Relaxed crystal structures

PrAuSb2 (P4/nmm), relaxed in r2SCAN+rVV10:
{"group": "P4/nmm", "origin": 2, "cell": {"a": 4.409, "c": 10.494}, "sites": [["Pr", "2c", 0.25, 0.25, 0.2552], ["Au", "2a", 0.75, 0.25, 0], ["Sb", "2b", 0.75, 0.25, 0.5], ["Sb", "2c", 0.25, 0.25, 0.8282]]}

LaPdSb2 (P4/nmm), relaxed in r2SCAN+rVV10:
{"group": "P4/nmm", "origin": 2, "cell": {"a": 4.512, "c": 10.079}, "sites": [["La", "2c", 0.25, 0.25, 0.2491], ["Pd", "2a", 0.75, 0.25, 0], ["Sb", "2b", 0.75, 0.25, 0.5], ["Sb", "2c", 0.25, 0.25, 0.8555]]}

YRuOsSb (P4/nmm), relaxed in r2SCAN+rVV10:
{"group": "P4/nmm", "origin": 2, "cell": {"a": 4.627, "c": 6.546}, "sites": [["Y", "2c", 0.25, 0.25, 0.2432], ["Ru", "2a", 0.75, 0.25, 0], ["Os", "2b", 0.75, 0.25, 0.5], ["Sb", "2c", 0.25, 0.25, 0.7462]]}

TiReRuSb (P4/nmm), relaxed in r2SCAN+rVV10:
{"group": "P4/nmm", "origin": 2, "cell": {"a": 4.438, "c": 6.271}, "sites": [["Ti", "2c", 0.25, 0.25, 0.2561], ["Ru", "2a", 0.75, 0.25, 0], ["Re", "2b", 0.75, 0.25, 0.5], ["Sb", "2c", 0.25, 0.25, 0.7528]]}

TaReTcSb (P4/nmm), relaxed in r2SCAN+rVV10:
{"group": "P4/nmm", "origin": 2, "cell": {"a": 4.507, "c": 6.379}, "sites": [["Ta", "2c", 0.25, 0.25, 0.2531], ["Tc", "2a", 0.75, 0.25, 0], ["Re", "2b", 0.75, 0.25, 0.5], ["Sb", "2c", 0.25, 0.25, 0.7561]]}

TiTcRuSb (F-43m), relaxed in r2SCAN+rVV10:
{"group": "F-43m", "cell": {"a": 6.362}, "sites": [["Sb", "4a", 0, 0, 0], ["Tc", "4b", 0.5, 0.5, 0.5], ["Ru", "4c", 0.25, 0.25, 0.25], ["Ti", "4d", 0.75, 0.75, 0.75]]}
